Relaxed surfaces of TiNb4Se8 (P63/mmc)

Miller indices refer to the conventional cell with roughly a = 6.9 Å, c = 12.9 Å. A slab's termination, or an adsorbate's site, needn't be the most stable one. Unless it was free, the lattice is the bulk crystal's, which may come from another functional.

A (0001) slab (16 Nb, 32 Se and 4 Ti atoms), relaxed in RPBE:
52
Lattice="7.0266 0 0 0 12.1745 0 0 0 27.9707" pbc="T T F"
Ti 3.513 6.062 7.655
Se 1.751 1.006 9.033
Se 5.275 1.006 9.033
Se 0 4.041 8.956
Se 3.513 4.001 9.034
Se 1.733 7.128 9.029
Se 5.294 7.128 9.029
Se 0 10.175 9.038
Se 3.513 10.171 8.991
Nb 0 0.014 10.707
Nb 1.671 3.057 10.697
Nb 5.356 3.057 10.697
Nb 0 5.987 10.7
Nb 3.513 6.078 10.727
Nb 1.799 9.187 10.708
Nb 5.227 9.187 10.708
Nb 3.513 12.14 10.707
Se 1.764 1.025 12.395
Se 5.263 1.025 12.395
Se 3.513 4.022 12.368
Se 0 4.056 12.413
Se 1.735 7.113 12.373
Se 5.292 7.113 12.373
Se 0 10.15 12.398
Se 3.513 10.157 12.396
Ti 0 0.016 14.006
Ti 3.513 6.071 13.967
Se 3.513 2.031 15.559
Se 0 2.065 15.604
Se 1.75 5.062 15.577
Se 5.277 5.062 15.577
Se 0 8.105 15.577
Se 3.513 8.112 15.575
Se 1.778 11.149 15.6
Se 5.248 11.149 15.6
Nb 0 0.009 17.246
Nb 3.513 0.101 17.272
Nb 1.843 3.029 17.275
Nb 5.184 3.029 17.275
Nb 0 6.121 17.265
Nb 3.513 6.073 17.265
Nb 1.715 9.075 17.265
Nb 5.312 9.075 17.265
Se 0 2.087 18.939
Se 1.762 5.08 18.939
Se 5.264 5.08 18.939
Se 3.513 8.086 18.935
Se 1.78 11.134 18.944
Se 5.246 11.134 18.944
Se 3.513 2.046 19.017
Se 0 8.091 18.981
Ti 0 0.025 20.318

A (0001) slab with H added as an adsorbate (1 H, 16 Nb, 32 Se and 4 Ti atoms, net moment 0.7 μB), relaxed in RPBE with the first 27 atoms held:
53
Lattice="7.0266 0 0 0 12.1745 0 0 0 27.9707" pbc="T T F"
Ti 3.513 6.062 6.405
Se 0 4.041 7.706
Se 3.513 10.171 7.741
Se 1.751 1.006 7.783
Se 5.275 1.006 7.783
Se 3.513 4.001 7.784
Se 1.733 7.128 7.779
Se 5.294 7.128 7.779
Se 0 10.175 7.788
Nb 1.671 3.057 9.447
Nb 5.356 3.057 9.447
Nb 0 5.987 9.45
Nb 0 0.014 9.457
Nb 3.513 6.078 9.477
Nb 1.799 9.187 9.458
Nb 5.227 9.187 9.458
Nb 3.513 12.14 9.457
Se 1.764 1.025 11.145
Se 5.263 1.025 11.145
Se 3.513 4.022 11.118
Se 1.735 7.113 11.123
Se 5.292 7.113 11.123
Se 0 10.15 11.148
Se 3.513 10.157 11.146
Se 0 4.056 11.163
Ti 3.513 6.071 12.717
Ti 0 0.016 12.756
Se 3.513 2.028 14.305
Se 0 2.065 14.349
Se 1.75 5.062 14.322
Se 5.277 5.062 14.322
Se 0 8.106 14.317
Se 3.513 8.112 14.319
Se 1.779 11.151 14.345
Se 5.247 11.151 14.345
Nb 0 0.012 15.982
Nb 3.513 0.1 16.025
Nb 1.844 3.026 16.019
Nb 5.183 3.026 16.019
Nb 0 6.124 16.008
Nb 3.513 6.074 16.007
Nb 1.711 9.079 16.007
Nb 5.315 9.079 16.007
Se 0 2.075 17.703
Se 1.761 5.078 17.677
Se 5.266 5.078 17.677
Se 0 8.092 17.72
Se 3.513 8.093 17.671
Se 1.764 11.143 17.705
Se 5.262 11.143 17.705
Se 3.513 2.05 17.757
Ti 0 0.019 19.127
H 0 12.084 20.876
